Relaxed point defects in Ag2CdSiTeSe3 (P1)

Each is one defect in a periodic cell, named by the atoms that it adds and removes. Nearby atoms may have rearranged, and its site needn't be the most stable one. Unless it was free, the lattice is the bulk crystal's, which may come from another functional.

Te in place of one Ag atom (Ag11Cd6Se18Si6Te7, charge +1), relaxed in r2SCAN:
48
Lattice="-3.0583 9.1921 5.703 3.013 -9.2929 5.8446 12.195 0.0171 -0.0486" pbc="T T T"
Se 4.44 -1.704 1.226
Se 10.297 -1.751 1.328
Te 7.54 1.799 1.33
Te 1.718 1.744 1.386
Cd 8.967 -0.009 2.895
Ag -0.235 3.201 2.853
Ag 5.946 -2.908 3.008
Ag 11.992 -2.913 2.991
Cd 3.04 -0.283 3.016
Ag 5.901 3.354 2.951
Se 10.904 1.247 4.248
Se 4.833 1.244 4.27
Se 4.746 -4.877 4.354
Se 10.771 -4.805 4.375
Se 1.42 4.569 4.416
Se 7.455 -1.444 4.537
Se 1.333 -1.514 4.602
Se 7.468 4.686 4.551
Se 13.477 -7.517 4.718
Si 6.025 6.08 5.649
Si 6.156 -6.091 5.676
Si 0.001 -0.033 5.726
Si 6.126 -0.01 5.707
Ag 3.151 2.708 5.651
Ag 9.318 2.755 5.723
Si 0.172 5.965 5.712
Ag 3.267 8.918 5.664
Si 12.088 -6.077 5.75
Ag 3.131 -3.386 5.846
Ag 9.209 -3.217 5.787
Te -2.506 8.653 5.753
Se 7.376 -4.73 7.044
Se 1.229 1.432 6.998
Se 7.406 1.395 7.002
Se 13.409 -4.715 7.078
Te 4.536 -1.355 7.134
Te 4.477 4.698 7.068
Te -1.531 4.762 7.12
Te 10.601 -1.274 7.183
Ag 2.916 0.344 8.611
Cd 5.978 2.945 8.636
Cd 5.948 -3.187 8.704
Cd 11.909 -3.214 8.674
Cd -0.199 2.89 8.749
Ag 8.929 0.284 8.831
Se 2.015 -2.034 9.987
Se 7.853 -1.889 10.039
Se 4.409 1.585 10.307

Te in place of one Ag atom (Ag11Cd6Se18Si6Te7, charge +2, atomic moments summing to 0.6 μB), loosely relaxed in r2SCAN:
48
Lattice="-3.0583 9.1921 5.703 3.013 -9.2929 5.8446 12.195 0.0171 -0.0486" pbc="T T T"
Se 10.381 -1.505 1.243
Te 7.581 1.67 1.184
Se 4.33 -1.676 1.284
Te 1.557 1.785 1.394
Te 5.787 3.398 2.522
Ag 11.966 -2.673 2.94
Ag -0.185 3.378 2.881
Ag 5.85 -2.909 2.998
Cd 2.934 -0.119 2.959
Cd 9.067 -0.085 3.117
Se 10.926 -4.886 4.184
Se 4.711 -4.959 4.266
Se 10.995 1.295 4.264
Se 4.849 1.117 4.42
Se 1.395 -1.499 4.621
Se 7.449 -1.546 4.552
Se 1.363 4.596 4.582
Se 7.614 4.699 4.691
Ag 9.535 -3.164 5.537
Si 6.021 -6.271 5.596
Ag 3.139 8.712 5.569
Si 12.21 -6.039 5.663
Si 0.015 6.093 5.678
Si 6.141 6.129 5.728
Ag 3.183 -3.435 5.801
Si 6.153 -0.148 5.817
Si 0.057 -0.038 5.754
Ag 3.242 2.71 5.777
Ag 9.377 2.677 5.795
Ag -2.779 8.863 5.814
Se 7.335 -4.582 6.627
Se 7.405 1.343 7.031
Se 1.29 1.404 7.046
Se 13.394 -4.692 7.055
Te -1.632 4.82 7.13
Te 4.531 4.786 7.11
Te 4.553 -1.489 7.226
Te 10.652 -1.304 7.183
Cd -0.27 2.877 8.641
Cd 5.927 2.899 8.622
Ag 2.836 0.149 8.706
Cd 12.026 -3.148 8.786
Ag 8.959 0.246 8.79
Cd 5.942 -3.265 8.863
Se 7.935 -1.943 10.033
Se 1.781 -1.883 10.111
Se 4.406 1.5 10.282
Se 10.47 1.576 10.418

Te in place of one Cd atom (Ag12Cd5Se18Si6Te7, charge +2), relaxed in r2SCAN:
48
Lattice="-3.0583 9.1921 5.703 3.013 -9.2929 5.8446 12.195 0.0171 -0.0486" pbc="T T T"
Se 4.35 -1.654 1.284
Se 10.488 -1.658 1.279
Te 7.624 1.719 1.355
Te 1.534 1.765 1.366
Cd 2.938 -0.095 2.911
Cd 9.08 -0.096 2.938
Ag -0.194 3.27 2.943
Ag 5.894 -2.883 3.005
Ag 12.031 -2.908 3.013
Ag 5.944 3.237 2.969
Se 10.897 -4.937 4.309
Se 4.794 1.22 4.347
Se 10.932 1.27 4.292
Se 4.777 -4.891 4.357
Se 7.474 -1.499 4.544
Se 1.279 4.704 4.544
Se 7.445 4.703 4.494
Se 1.405 -1.478 4.573
Si 6.06 -6.257 5.664
Si 12.189 -6.208 5.736
Ag 9.344 -3.312 5.679
Si 0.043 -0.038 5.727
Si 6.178 -0.024 5.677
Ag 3.167 2.801 5.726
Ag 9.271 2.792 5.704
Si 6.151 6.122 5.71
Si -0.048 6.196 5.712
Ag -2.944 8.969 5.727
Ag 3.053 9.039 5.706
Ag 3.06 -3.432 5.767
Se 7.552 -4.913 6.885
Se 1.325 1.382 7.016
Se 7.394 1.381 6.998
Se 13.438 -4.796 7.053
Te 4.548 -1.452 7.122
Te 10.676 -1.373 7.122
Te -1.535 4.748 7.129
Te 4.517 4.8 7.083
Cd 5.958 2.953 8.615
Te 6.186 -3.319 8.69
Cd 12.055 -3.228 8.708
Ag 2.811 0.092 8.707
Ag 9.002 0.19 8.673
Cd -0.118 2.889 8.701
Se 1.687 -1.851 10.134
Se 7.868 -1.7 10.221
Se 4.372 1.536 10.214
Se 10.495 1.555 10.294

Te in place of one Cd atom (Ag12Cd5Se18Si6Te7, charge +1, atomic moments summing to 0.7 μB), loosely relaxed in r2SCAN:
48
Lattice="-3.0583 9.1921 5.703 3.013 -9.2929 5.8446 12.195 0.0171 -0.0486" pbc="T T T"
Ag 5.922 -0.072 0.139
Se 4.281 -1.712 1.359
Se 10.543 -1.698 1.359
Te 7.629 1.741 1.383
Te 1.505 1.764 1.376
Cd 2.907 -0.088 2.938
Cd 9.107 -0.079 2.911
Ag 5.913 -2.914 3.011
Ag -0.15 3.344 3.027
Ag 5.894 3.263 2.954
Ag 12.1 -2.942 3.072
Se 10.909 -4.964 4.305
Se 4.771 -4.942 4.329
Se 10.945 1.279 4.291
Se 4.731 1.286 4.369
Se 7.456 -1.438 4.498
Se 7.384 4.746 4.486
Se 1.388 4.816 4.462
Se 1.419 -1.486 4.639
Si 6.046 -6.346 5.612
Ag 9.324 -3.291 5.62
Si 6.143 0.022 5.647
Si 12.191 -6.215 5.748
Si 0.026 -0.041 5.741
Ag 9.235 2.785 5.691
Ag 3 2.931 5.67
Si -0.007 6.1 5.684
Ag 3.1 -3.5 5.799
Si 6.135 6.18 5.755
Ag -2.944 8.952 5.769
Se 7.595 -5.048 6.72
Se 1.312 1.361 7.032
Se 7.406 1.366 7.004
Se 13.437 -4.816 7.078
Te 4.631 -1.487 7.107
Te 10.646 -1.387 7.117
Te -1.562 4.719 7.108
Te 4.54 4.782 7.108
Te 6.711 -3.016 8.335
Ag 2.753 -0.07 8.638
Cd 5.953 2.915 8.631
Cd 12.046 -3.23 8.715
Ag 8.978 0.138 8.724
Cd -0.151 2.886 8.681
Se 4.311 1.431 10.115
Se 1.657 -1.893 10.181
Se 10.499 1.553 10.308
Se 7.839 -1.548 10.47

Te in place of one Si atom (Ag12Cd6Se18Si5Te7, charge +2), loosely relaxed in r2SCAN:
48
Lattice="-3.0583 9.1921 5.703 3.013 -9.2929 5.8446 12.195 0.0171 -0.0486" pbc="T T T"
Ag 0.142 -0.197 0.206
Se 10.454 -1.729 1.231
Se 4.325 -1.522 1.227
Te 7.63 1.793 1.357
Te 0.969 1.559 2.115
Cd 8.957 -0.196 2.757
Ag 5.938 -2.779 2.85
Ag 11.974 -2.952 2.959
Ag 5.872 3.258 3.004
Cd 2.922 -0.3 3.113
Ag -0.718 3.572 3.41
Se 11.165 1.016 4.017
Se 4.755 -4.829 4.19
Se 4.85 1.171 4.239
Se 10.894 -4.918 4.372
Se 7.484 4.705 4.429
Se 7.517 -1.535 4.508
Se 1.316 4.757 4.55
Se 1.39 -1.746 4.674
Ag 9.492 2.766 5.424
Si 6.217 -0.036 5.642
Si 6.122 6.107 5.598
Ag 3.245 9.004 5.648
Si 12.235 -6.186 5.747
Ag 3.274 2.715 5.701
Si -0.011 6.233 5.663
Te 6.016 -6.333 5.84
Ag 9.36 -3.292 5.779
Si 0.177 -0.173 5.756
Ag 3.251 -3.399 5.862
Se 7.574 1.427 6.816
Se 13.475 -4.718 7.033
Se 1.35 1.38 6.952
Te -1.57 4.776 7.033
Te 4.531 4.755 7.028
Se 7.477 -4.672 7.12
Te 4.656 -1.363 7.125
Te 10.623 -1.251 7.126
Cd 6.153 2.982 8.47
Ag 2.858 0.066 8.649
Cd -0.2 2.877 8.581
Cd 12.04 -3.138 8.669
Cd 5.941 -3.166 8.832
Ag 8.883 0.261 8.776
Se 7.877 -1.846 10.055
Se 4.527 1.465 10.106
Se 1.641 -1.749 10.179
Se 10.546 1.57 10.309

Te in place of one Si atom (Ag12Cd6Se18Si5Te7, charge +1, atomic moments summing to 0.7 μB), loosely relaxed in r2SCAN:
48
Lattice="-3.0583 9.1921 5.703 3.013 -9.2929 5.8446 12.195 0.0171 -0.0486" pbc="T T T"
Se 4.336 -1.538 1.228
Se 10.449 -1.665 1.262
Te 7.589 1.766 1.372
Te 1.282 1.774 1.676
Ag 5.863 -2.822 2.896
Cd 8.916 -0.19 2.852
Ag 11.955 -2.896 3.002
Cd 2.874 -0.158 2.988
Ag 5.924 3.307 3.031
Ag -0.516 3.469 3.264
Se 11.017 1.049 4.096
Se 4.611 -4.764 4.193
Se 4.842 1.182 4.248
Se 10.879 -4.932 4.357
Se 7.465 -1.572 4.549
Se 7.53 4.658 4.547
Se 1.382 -1.595 4.62
Se 1.349 4.716 4.592
Ag 9.61 2.756 5.469
Ag 3.332 8.902 5.603
Te 6.177 -6.278 5.733
Si 0.06 -0.109 5.733
Si 6.177 -0.05 5.662
Ag 3.297 2.703 5.739
Si 6.158 6.098 5.659
Si 0.009 6.199 5.687
Si 12.19 -6.198 5.767
Ag 3.142 -3.374 5.811
Ag 9.367 -3.358 5.827
Ag -2.872 8.955 5.84
Se 7.53 1.427 6.792
Se 1.265 1.424 6.953
Se 13.439 -4.741 7.056
Te 4.583 -1.372 7.127
Te -1.598 4.813 7.075
Te 4.556 4.76 7.096
Te 10.646 -1.32 7.173
Se 7.509 -4.586 7.263
Cd 6.097 2.88 8.515
Ag 2.763 0.134 8.621
Cd -0.258 2.899 8.625
Cd 12.029 -3.189 8.748
Ag 8.892 0.287 8.696
Cd 5.899 -3.135 8.853
Se 7.947 -1.893 10.045
Se 4.66 1.216 10.02
Se 1.699 -1.806 10.141
Se 10.487 1.551 10.326

Ag in place of one Se atom (Ag13Cd6Se17Si6Te6, charge +1), loosely relaxed in r2SCAN:
48
Lattice="-3.0583 9.1921 5.703 3.013 -9.2929 5.8446 12.195 0.0171 -0.0486" pbc="T T T"
Ag 5.526 0.108 0.069
Te 7.725 1.405 1.105
Se 10.518 -1.856 1.217
Se 4.323 -1.758 1.348
Te 1.498 1.709 1.339
Ag 6.02 2.922 2.718
Cd 9.191 -0.249 2.916
Cd 2.919 -0.099 2.935
Ag 5.999 -2.988 3.009
Ag 12.138 -3.007 2.979
Ag -0.054 3.292 2.989
Se 4.776 1.209 4.333
Se 10.912 1.273 4.263
Se 7.365 4.628 4.286
Se 10.87 -4.887 4.391
Se 4.684 -4.765 4.488
Se 7.486 -1.482 4.527
Se 1.483 4.787 4.452
Se 1.349 -1.483 4.578
Si 6.076 6.063 5.541
Ag 9.177 2.862 5.553
Si 0.035 6.092 5.63
Si 12.214 -6.229 5.668
Si 6.123 -0.061 5.691
Si -0.021 -0.044 5.733
Ag 3.095 2.767 5.695
Si 6.019 -6.083 5.819
Ag 9.104 -3.417 5.82
Ag -2.948 8.852 5.752
Ag 3.006 -3.251 5.916
Se 7.355 1.441 6.923
Se 1.298 1.32 7.022
Te -1.506 4.681 7.047
Te 4.545 4.723 7.024
Se 13.432 -4.895 7.082
Te 10.629 -1.451 7.099
Se 7.368 -4.83 7.211
Te 4.721 -1.465 7.257
Ag 9.16 0.443 8.419
Cd 6.016 2.987 8.646
Cd 12.082 -3.248 8.696
Ag 2.869 0.008 8.665
Cd -0.015 2.947 8.685
Cd 6.365 -2.964 9.043
Se 1.719 -1.894 10.127
Se 4.201 1.752 10.143
Se 10.561 1.552 10.241
Ag 7.921 -1.208 10.667

Ag in place of one Se atom (Ag13Cd6Se17Si6Te6, charge +3), relaxed in r2SCAN:
48
Lattice="-3.0583 9.1921 5.703 3.013 -9.2929 5.8446 12.195 0.0171 -0.0486" pbc="T T T"
Se 4.329 -1.597 1.137
Se 10.403 -1.573 1.305
Te 7.49 1.669 1.279
Te 1.483 1.753 1.294
Ag 6.216 -2.319 2.702
Cd 2.97 -0.075 2.839
Ag 11.944 -2.754 2.992
Cd 8.961 -0.063 2.986
Ag -0.215 3.326 3.002
Ag 6.477 2.9 3.466
Se 5.151 -5.245 3.881
Se 11.125 -5.195 4.062
Se 10.931 1.291 4.26
Se 4.711 1.256 4.403
Se 1.356 -1.368 4.51
Se 1.38 4.592 4.591
Se 7.699 4.747 4.66
Se 7.468 -1.471 4.761
Si 5.74 -7.03 5.08
Ag 5.218 -3.197 5.327
Ag 10.355 -3.226 5.376
Si 12.204 -6.345 5.73
Si 0.027 0.029 5.742
Si -0.005 6.036 5.701
Si 6.219 6.107 5.705
Ag 3.519 8.557 5.734
Si 6.086 0.047 5.784
Ag 9.394 2.732 5.792
Ag -2.824 8.715 5.788
Ag 3.133 2.772 5.886
Ag 2.539 -3.055 6.143
Se 7.327 1.502 7.005
Se 13.324 -4.903 7.139
Te 10.61 -1.271 7.119
Se 1.234 1.41 7.121
Te 4.522 4.858 7.085
Te -1.607 4.826 7.206
Te 4.541 -1.39 7.276
Cd 11.982 -3.137 8.692
Ag 8.932 0.414 8.687
Cd 5.831 2.992 8.676
Cd -0.319 2.946 8.765
Ag 2.782 0.296 8.892
Cd 5.793 -2.823 9.349
Se 8.14 -1.947 9.927
Se 1.789 -1.96 10.08
Se 4.688 1.298 10.378
Se 10.578 1.411 10.399

Ag in place of one Se atom (Ag13Cd6Se17Si6Te6, charge -1), loosely relaxed in r2SCAN:
48
Lattice="-3.0583 9.1921 5.703 3.013 -9.2929 5.8446 12.195 0.0171 -0.0486" pbc="T T T"
Ag 6.012 0.06 0.032
Te 1.642 1.799 1.219
Se 4.31 -1.66 1.265
Se 10.453 -1.475 1.421
Te 7.382 2.032 1.49
Ag -0.082 3.309 2.781
Cd 2.874 -0.068 2.88
Cd 8.874 0.112 2.902
Ag 5.748 -3.014 2.976
Ag 11.966 -2.854 3.043
Ag 5.601 3.591 3.464
Se 4.645 -5.014 4.244
Se 10.984 1.26 4.181
Se 10.78 -4.943 4.281
Se 7.433 -1.525 4.412
Se 4.818 1.105 4.361
Se 1.314 4.726 4.468
Se 1.414 -1.504 4.599
Se 7.543 4.848 4.733
Ag 9.435 -3.047 5.42
Si 6.261 -6.18 5.466
Ag 3.248 2.941 5.544
Si 0.062 -0.019 5.689
Si -0.018 6.123 5.661
Si 12.075 -6.134 5.781
Ag 3.228 -3.396 5.848
Si 6.113 -0.199 5.753
Ag 9.432 2.652 5.758
Si 6.157 6.312 5.8
Ag -2.885 8.941 5.794
Ag 7.749 -4.966 6.875
Se 7.429 1.303 6.928
Se 13.396 -4.723 7.024
Se 1.353 1.38 6.958
Te -1.598 4.775 7.132
Te 4.598 4.827 7.146
Te 10.671 -1.291 7.151
Te 4.927 -1.773 7.314
Ag 2.869 -0.255 8.349
Cd -0.232 2.81 8.621
Cd 5.927 2.793 8.552
Cd 12.001 -3.22 8.744
Ag 8.862 0.121 8.79
Cd 6.657 -3.757 9.048
Se 4.256 1.337 9.937
Se 1.669 -1.865 10.131
Se 7.766 -1.67 10.398
Se 10.359 1.587 10.368

Ag in place of one Se atom (Ag13Cd6Se17Si6Te6, charge -3), loosely relaxed in r2SCAN:
48
Lattice="-3.0583 9.1921 5.703 3.013 -9.2929 5.8446 12.195 0.0171 -0.0486" pbc="T T T"
Se 4.48 -1.623 1.132
Te 1.36 1.709 1.261
Se 10.545 -1.905 1.396
Te 7.69 1.714 1.384
Cd 3.015 -0.054 2.713
Ag 5.924 3.491 2.742
Ag 5.97 -2.892 2.885
Cd 9.175 -0.179 2.92
Ag 12.163 -3.059 3.12
Ag -0.153 3.33 3.055
Se 4.786 1.373 4.142
Se 11.149 1.06 4.155
Se 4.788 -4.925 4.293
Se 1.522 4.9 4.338
Se 1.627 -1.492 4.364
Se 7.425 -1.423 4.49
Se 10.756 -4.816 4.557
Se 7.639 4.369 4.561
Ag 9.691 2.778 5.36
Ag 3.004 -3.476 5.538
Si 6.07 0.076 5.547
Si 0.102 6.124 5.611
Ag 3.118 2.817 5.705
Si 6.225 5.881 5.65
Si 6.027 -6.182 5.786
Si 12.209 -6.126 5.783
Si 12.213 -0.418 5.763
Ag 9.306 8.661 5.803
Ag 9.267 -3.614 6.403
Se 7.389 1.572 6.682
Te 4.519 -1.405 6.872
Se 1.314 1.305 6.933
Se 13.451 -4.714 7.102
Te -1.407 4.709 7.066
Se 7.002 -4.727 7.221
Te 4.635 4.602 7.196
Te 10.003 -1.395 7.787
Ag 2.943 0.113 8.618
Cd -0.055 2.768 8.641
Cd 11.831 -3.218 8.752
Cd 6.029 2.779 8.79
Ag 7.996 0.536 8.955
Cd 5.744 -1.996 9.311
Ag 8.341 -1.867 9.953
Se 1.743 -1.932 10.059
Se 10.302 1.624 10.173
Se 4.32 1.515 10.408
Ag 6.48 -0.227 11.234

Ag in place of one Se atom (Ag13Cd6Se17Si6Te6, charge +2, atomic moments summing to 0.6 μB), loosely relaxed in r2SCAN:
48
Lattice="-3.0583 9.1921 5.703 3.013 -9.2929 5.8446 12.195 0.0171 -0.0486" pbc="T T T"
Ag 0.329 -0.311 0.275
Se 4.324 -1.625 1.181
Se 10.425 -1.557 1.281
Te 7.518 1.658 1.271
Te 1.628 1.891 1.401
Ag 6.195 -2.372 2.75
Cd 2.939 -0.076 2.836
Ag 11.936 -2.77 2.968
Cd 8.956 -0.085 2.962
Ag -0.218 3.311 3.009
Ag 6.485 2.885 3.449
Se 5.198 -5.252 3.883
Se 11.116 -5.198 4.069
Se 10.874 1.294 4.242
Se 4.747 1.212 4.389
Se 1.326 -1.374 4.501
Se 1.362 4.61 4.598
Se 7.676 4.756 4.636
Se 7.502 -1.48 4.76
Si 5.576 -7.27 4.905
Ag 5.211 -3.271 5.374
Ag 10.376 -3.214 5.381
Ag 3.405 8.625 5.645
Si 12.219 -6.334 5.73
Si 0.013 0.063 5.705
Si -0.022 6.031 5.734
Si 6.22 6.127 5.703
Si 6.123 0.032 5.785
Ag 9.355 2.734 5.788
Ag 3.184 2.783 5.828
Ag 2.527 -3.046 6.125
Se 1.241 1.444 7.023
Se 7.327 1.499 7.028
Se 13.329 -4.889 7.147
Te 10.639 -1.249 7.126
Te 4.532 4.865 7.077
Te -1.607 4.785 7.222
Te 4.564 -1.415 7.25
Cd 12 -3.123 8.699
Ag 8.966 0.439 8.704
Cd 5.786 2.978 8.709
Ag 2.69 0.156 8.799
Cd -0.216 2.98 8.788
Cd 5.768 -2.79 9.377
Se 8.124 -1.917 9.945
Se 1.724 -1.943 10.185
Se 4.701 1.304 10.363
Se 10.619 1.445 10.407

Ag in place of one Se atom (Ag13Cd6Se17Si6Te6, charge -4, atomic moments summing to 0.6 μB), loosely relaxed in r2SCAN:
48
Lattice="-3.0583 9.1921 5.703 3.013 -9.2929 5.8446 12.195 0.0171 -0.0486" pbc="T T T"
Se 4.512 -1.624 1.089
Te 1.298 1.741 1.325
Se 10.603 -1.914 1.446
Te 7.715 1.708 1.386
Cd 3.038 -0.032 2.635
Ag 5.985 -3.046 2.743
Ag 5.953 3.494 2.747
Cd 9.151 -0.22 2.922
Ag 12.209 -3.109 3.157
Ag -0.252 3.251 3.198
Se 4.769 1.399 4.074
Se 11.131 0.958 4.211
Se 1.663 -1.46 4.324
Se 1.476 4.89 4.326
Se 4.721 -4.866 4.352
Se 7.362 -1.514 4.383
Se 7.665 4.406 4.545
Se 10.777 -4.748 4.658
Ag 9.698 2.789 5.324
Si 6.103 0.08 5.425
Ag 2.958 -3.384 5.621
Si 0.092 6.142 5.597
Ag 3.114 2.871 5.673
Si 6.26 5.879 5.715
Si 5.946 -6.147 5.832
Si 12.234 -6.101 5.811
Si 12.279 -0.455 5.804
Ag 9.232 8.747 5.766
Ag 9.204 -3.588 6.464
Se 7.477 1.514 6.489
Te 4.519 -1.3 6.84
Se 1.333 1.338 6.928
Te -1.402 4.711 7.057
Se 13.484 -4.722 7.166
Se 6.955 -4.722 7.292
Te 4.767 4.457 7.251
Te 9.981 -1.342 7.819
Ag 2.929 0.141 8.645
Cd 11.832 -3.183 8.718
Cd -0.029 2.784 8.654
Ag 7.901 0.445 8.848
Cd 6.203 2.623 8.915
Cd 5.831 -2.076 9.195
Ag 8.35 -1.873 10.033
Se 1.721 -1.893 10.073
Se 10.303 1.664 10.16
Se 4.212 1.571 10.453
Ag 6.406 -0.143 11.119

Ag in place of one Te atom (Ag13Cd6Se18Si6Te5, charge +1), relaxed in r2SCAN:
48
Lattice="-3.0583 9.1921 5.703 3.013 -9.2929 5.8446 12.195 0.0171 -0.0486" pbc="T T T"
Se 4.359 -1.604 1.215
Ag 1.306 1.821 1.248
Se 10.412 -1.718 1.345
Te 7.638 1.766 1.366
Cd 2.946 -0.036 2.842
Ag 5.895 -2.856 2.941
Cd 8.968 -0.13 2.924
Ag 5.941 3.35 2.933
Ag 12.055 -2.925 3.005
Ag -0.364 3.317 3.127
Se 10.932 1.201 4.222
Se 4.829 1.27 4.243
Se 10.962 -4.964 4.347
Se 4.843 -4.922 4.393
Se 1.414 -1.427 4.497
Se 1.375 4.709 4.472
Se 7.505 4.701 4.508
Se 7.435 -1.503 4.574
Ag 9.029 8.794 5.493
Ag 9.271 -3.431 5.746
Si 0.062 -0.038 5.711
Si 6.1 -0.028 5.7
Ag 3.19 2.769 5.682
Ag 9.29 2.755 5.68
Si 0.023 6.14 5.659
Si 6.116 6.108 5.66
Ag 3.25 8.957 5.653
Si 12.254 -6.221 5.779
Ag 3.211 -3.34 5.753
Si 6.051 -6.249 5.861
Se 13.568 -4.785 7.033
Se 1.307 1.401 6.992
Se 7.386 1.38 7.004
Se 7.358 -4.788 7.078
Te 10.687 -1.404 7.082
Te 4.537 4.745 7.096
Te -1.534 4.759 7.089
Te 4.527 -1.353 7.157
Cd 5.992 -3.18 8.707
Cd 12.11 -3.208 8.717
Ag 2.875 0.242 8.734
Ag 9.023 0.169 8.703
Cd 5.953 2.911 8.71
Cd -0.064 2.97 8.68
Se 7.882 -1.862 10.09
Se 1.745 -1.791 10.142
Se 10.606 1.562 10.318
Se 4.384 1.544 10.391

Ag in place of one Te atom (Ag13Cd6Se18Si6Te5, charge -1), relaxed in r2SCAN:
48
Lattice="-3.0583 9.1921 5.703 3.013 -9.2929 5.8446 12.195 0.0171 -0.0486" pbc="T T T"
Ag 0.23 -0.487 0.368
Se 4.248 -1.585 1.229
Se 10.368 -1.766 1.339
Te 7.653 1.818 1.372
Cd 2.032 -0.294 2.452
Ag 5.989 -2.655 2.811
Cd 8.983 -0.104 2.913
Ag 12.186 -2.811 2.961
Ag 5.727 3.226 3.031
Ag -0.265 3.206 3.113
Se 4.923 -4.717 4.183
Se 4.739 1.043 4.15
Se 11.071 -4.96 4.279
Se 10.893 1.187 4.331
Se 1.444 4.681 4.426
Se 7.429 4.685 4.451
Se 7.492 -1.485 4.593
Se 1.425 -1.522 4.759
Ag 3.298 2.644 5.616
Si 0.087 6.125 5.588
Si 6.095 -0.006 5.654
Ag 9.221 2.8 5.71
Si 6.071 6.086 5.652
Ag 3.101 9.047 5.709
Si 12.307 -6.234 5.754
Si 5.987 -6.032 5.823
Ag 9.474 -3.455 5.752
Ag 3.333 -3.449 5.808
Si 0.038 -0.066 5.799
Ag 4.347 -7.394 6.921
Se 7.492 -4.676 7.014
Se 1.304 1.412 7.023
Se 7.375 1.381 7.015
Te -1.489 4.752 7.049
Se 13.612 -4.827 7.062
Te 4.493 4.704 7.058
Te 10.644 -1.391 7.182
Te 4.56 -1.349 7.172
Cd 12.118 -3.255 8.699
Cd 6.073 -3.174 8.666
Cd -0.034 3.006 8.742
Cd 5.962 2.95 8.701
Ag 2.894 0.247 8.776
Ag 9 0.211 8.782
Se 1.737 -1.859 10.099
Se 7.819 -1.804 10.174
Se 10.671 1.535 10.368
Se 4.361 1.691 10.366

Ag in place of one Te atom (Ag13Cd6Se18Si6Te5, charge -3), relaxed in r2SCAN:
48
Lattice="-3.0583 9.1921 5.703 3.013 -9.2929 5.8446 12.195 0.0171 -0.0486" pbc="T T T"
Ag 6.029 -0.143 0.123
Ag 0.222 0.392 0.266
Se 10.455 -1.654 1.236
Te 7.687 1.773 1.376
Se 4.048 -1.166 1.551
Ag 1.796 2.443 1.551
Cd 1.7 -0.122 2.521
Ag -0.568 1.779 2.542
Ag 5.826 -2.563 2.789
Cd 9.101 -0.111 2.946
Ag 12.209 -2.722 2.961
Ag 5.723 3.178 3.02
Se 1.508 3.906 3.679
Se 5.025 -4.76 4.224
Se 11.101 -4.9 4.288
Se 4.82 1.036 4.284
Se 7.352 4.78 4.433
Se 7.513 -1.501 4.556
Se 1.352 -1.406 4.834
Se 10.587 1.258 4.779
Ag 3.263 2.875 5.309
Ag 9.553 -3.211 5.628
Si 0.351 6.483 5.557
Si 6.266 -6.14 5.703
Si 6.164 -0.04 5.731
Si 6.036 6.172 5.702
Si 12.292 -6.183 5.78
Si -0.019 0.006 5.951
Ag 9.011 3.242 6.009
Ag 3.535 -3.853 6.188
Se 7.769 -4.706 6.831
Se 7.475 1.323 7.091
Se 1.362 1.447 7.07
Te 4.439 4.772 7.078
Te -1.348 4.983 7.079
Te 4.681 -1.486 7.234
Se 13.638 -5.043 7.275
Te 10.754 -1.459 7.359
Cd 6.053 3.025 8.603
Cd 6.123 -3.557 8.651
Ag 2.864 0.051 8.736
Cd 0.002 3.125 8.66
Cd 12.333 -3.227 8.872
Ag 8.943 0.028 8.887
Se 4.512 1.61 10.142
Se 7.628 -1.859 10.238
Se 10.595 1.635 10.231
Se 1.538 -1.547 10.364

Ag in place of one Cd atom (Ag13Cd5Se18Si6Te6, charge -1), relaxed in r2SCAN:
48
Lattice="-3.0583 9.1921 5.703 3.013 -9.2929 5.8446 12.195 0.0171 -0.0486" pbc="T T T"
Se 4.348 -1.67 1.28
Se 10.477 -1.65 1.263
Te 1.539 1.739 1.345
Te 7.621 1.742 1.328
Cd 2.959 -0.085 2.934
Cd 9.046 -0.092 2.903
Ag 5.913 3.33 2.881
Ag 5.919 -2.904 2.993
Ag 12.025 -2.88 2.989
Ag -0.149 3.301 2.954
Se 10.892 -4.9 4.345
Se 4.82 1.291 4.289
Se 10.915 1.269 4.274
Se 4.809 -4.929 4.353
Se 7.457 -1.451 4.531
Se 1.378 4.684 4.525
Se 7.478 4.701 4.483
Se 1.38 -1.468 4.577
Si 6.13 6.165 5.629
Si 12.201 -6.192 5.73
Si 0.016 -0.038 5.723
Si 6.084 -0.031 5.703
Ag 3.148 2.798 5.724
Ag 9.264 2.791 5.708
Si 0.038 6.091 5.665
Ag -2.909 8.926 5.713
Ag 3.181 8.906 5.664
Si 6.146 -6.196 5.753
Ag 3.188 -3.371 5.807
Ag 9.206 -3.39 5.776
Se 13.481 -4.777 7.02
Se 1.288 1.364 7.029
Se 7.397 1.373 6.993
Se 7.33 -4.76 7.053
Te 10.641 -1.387 7.109
Te -1.547 4.762 7.131
Te 4.584 4.777 7.09
Te 4.609 -1.417 7.157
Cd 12.076 -3.215 8.701
Ag 2.898 0.111 8.69
Ag 8.914 0.112 8.742
Cd -0.117 2.922 8.69
Cd 5.982 2.921 8.657
Ag 5.928 -3.246 8.757
Se 1.747 -1.884 10.123
Se 7.826 -1.909 10.084
Se 4.406 1.532 10.286
Se 10.486 1.564 10.27
